Relaxed surfaces of Sc4AsS3 (I4/mmm)

Miller indices refer to the conventional cell with roughly a = 5.3 Å, c = 10.6 Å. A slab's termination, or an adsorbate's site, needn't be the most stable one. Unless it was free, the lattice is the bulk crystal's, which may come from another functional.

A (001) slab (3 As, 9 S and 12 Sc atoms), relaxed in r2SCAN+rVV10 with the first 8 atoms held:
24
Lattice="5.268 0 0 0 5.268 0 0 0 28.0647" pbc="T T F"
Sc 0 0 12.737
S 2.634 0 12.724
S 0 2.634 12.724
Sc 2.634 2.634 12.711
S 0 0 15.354
Sc 2.634 0 15.354
Sc 0 2.634 15.354
As 2.634 2.634 15.354
S 2.634 0 7.325
S 0 2.634 7.325
Sc 0 0 7.595
Sc 2.634 2.634 7.678
As 0 0 10.132
Sc 2.634 0 10.051
Sc 0 2.634 10.051
S 2.634 2.634 10.143
S 2.634 0 17.937
S 0 2.634 17.937
Sc 0 0 18.022
Sc 2.634 2.634 18.012
Sc 2.634 0 20.428
Sc 0 2.634 20.428
S 2.634 2.634 20.636
As 0 0 20.871

A (301) slab (12 As, 36 S and 48 Sc atoms), relaxed in r2SCAN+rVV10:
96
Lattice="5.268 0 0 0 32.0008 0 0 0 25.2923" pbc="T T F"
S 0 5.356 7.341
Sc 2.634 5.526 7.613
S 2.634 7.945 7.839
S 0 23.934 7.776
As 0 10.521 8
Sc 2.634 24.065 8.031
As 2.634 26.605 8.007
Sc 0 7.858 8.072
Sc 2.634 10.452 8.479
Sc 0 26.458 8.455
S 2.634 13.064 8.723
S 0 29.089 8.736
Sc 0 12.974 8.963
Sc 2.634 29.044 8.996
S 0 15.591 9.116
S 2.634 31.622 9.147
Sc 2.634 15.555 9.397
Sc 0 31.575 9.428
S 0 2.125 9.642
S 2.634 18.115 9.607
As 0 20.713 9.775
Sc 2.634 2.067 9.943
Sc 0 18.098 9.871
Sc 0 4.723 9.987
As 2.634 4.719 10.023
Sc 2.634 20.647 10.232
Sc 0 23.31 10.348
S 2.634 23.337 10.393
S 0 7.368 10.486
Sc 2.634 7.381 10.479
Sc 0 9.993 10.814
Sc 2.634 25.985 10.798
S 2.634 9.963 10.907
S 0 25.952 10.876
S 0 12.547 11.388
Sc 2.634 12.521 11.376
Sc 0 28.523 11.388
S 2.634 28.552 11.396
Sc 0 15.125 11.857
As 2.634 15.125 11.881
As 0 31.134 11.907
Sc 2.634 31.139 11.877
Sc 0 1.763 12.348
S 0 17.718 12.296
Sc 2.634 17.75 12.28
S 2.634 1.726 12.382
S 0 4.336 12.59
Sc 0 20.326 12.609
Sc 2.634 4.318 12.683
S 2.634 20.308 12.703
S 0 22.917 12.91
Sc 2.634 22.881 12.945
Sc 0 6.894 13.012
S 2.634 6.925 12.996
As 0 9.519 13.411
Sc 2.634 9.519 13.435
Sc 0 25.506 13.416
As 2.634 25.51 13.386
Sc 0 12.123 13.916
S 2.634 12.097 13.905
S 0 28.093 13.897
Sc 2.634 28.122 13.905
S 0 14.681 14.385
S 2.634 30.692 14.417
Sc 2.634 14.651 14.479
Sc 0 30.66 14.494
Sc 0 17.263 14.813
S 2.634 17.275 14.807
S 0 1.307 14.899
Sc 2.634 1.334 14.944
Sc 0 3.997 15.061
As 0 19.925 15.269
Sc 2.634 19.92 15.305
Sc 0 22.577 15.35
Sc 2.634 6.546 15.421
As 2.634 3.93 15.517
S 0 6.529 15.685
S 2.634 22.519 15.65
Sc 0 9.089 15.895
Sc 2.634 25.07 15.865
S 0 25.022 16.146
S 2.634 9.052 16.177
Sc 2.634 11.669 16.329
Sc 0 27.6 16.297
S 0 11.58 16.57
S 2.634 27.555 16.557
Sc 0 14.192 16.813
Sc 2.634 30.187 16.837
Sc 2.634 16.786 17.22
Sc 0 0.579 17.261
As 2.634 14.123 17.292
As 0 30.04 17.285
S 2.634 0.71 17.517
S 0 16.698 17.453
Sc 0 19.118 17.68
S 2.634 19.288 17.951

A (301) slab (6 As, 18 S and 24 Sc atoms), relaxed in r2SCAN+rVV10 with the first 20 atoms held:
48
Lattice="5.268 0 0 -2.634 16.0004 0 0 0 24.8615" pbc="T T F"
S 0 7.35 10.481
Sc 2.634 7.363 10.483
Sc 0 9.944 10.914
S 2.634 9.944 10.914
S 0 12.539 11.347
Sc 2.634 12.526 11.345
Sc 0 15.133 11.78
As 2.634 15.133 11.78
Sc 0 1.74 12.215
S 2.634 1.727 12.213
S 0 4.322 12.646
Sc 2.634 4.322 12.646
Sc 0 6.903 13.077
S 2.634 6.916 13.079
As 0 9.511 13.512
Sc 2.634 9.511 13.512
Sc 0 12.118 13.947
S 2.634 12.105 13.945
S 0 14.7 14.378
Sc 2.634 14.7 14.378
S 0 5.343 7.333
Sc 2.634 5.509 7.6
S 2.634 7.926 7.852
As 0 10.491 8.037
Sc 0 7.837 8.071
Sc 2.634 10.42 8.484
S 2.634 13.04 8.695
Sc 0 12.967 8.931
S 0 15.58 9.035
Sc 2.634 15.567 9.307
S 0 2.128 9.529
Sc 2.634 2.061 9.791
Sc 0 4.713 9.994
As 2.634 4.715 10.012
S 0 1.311 14.784
Sc 2.634 1.33 14.822
Sc 0 3.962 15.082
As 2.634 3.903 15.484
Sc 2.634 6.517 15.492
S 0 6.503 15.75
Sc 0 9.086 15.989
S 2.634 9.024 16.25
Sc 2.634 11.626 16.349
S 0 11.592 16.606
Sc 0 14.22 16.803
Sc 0 0.634 17.164
As 2.634 14.103 17.217
S 2.634 0.754 17.416
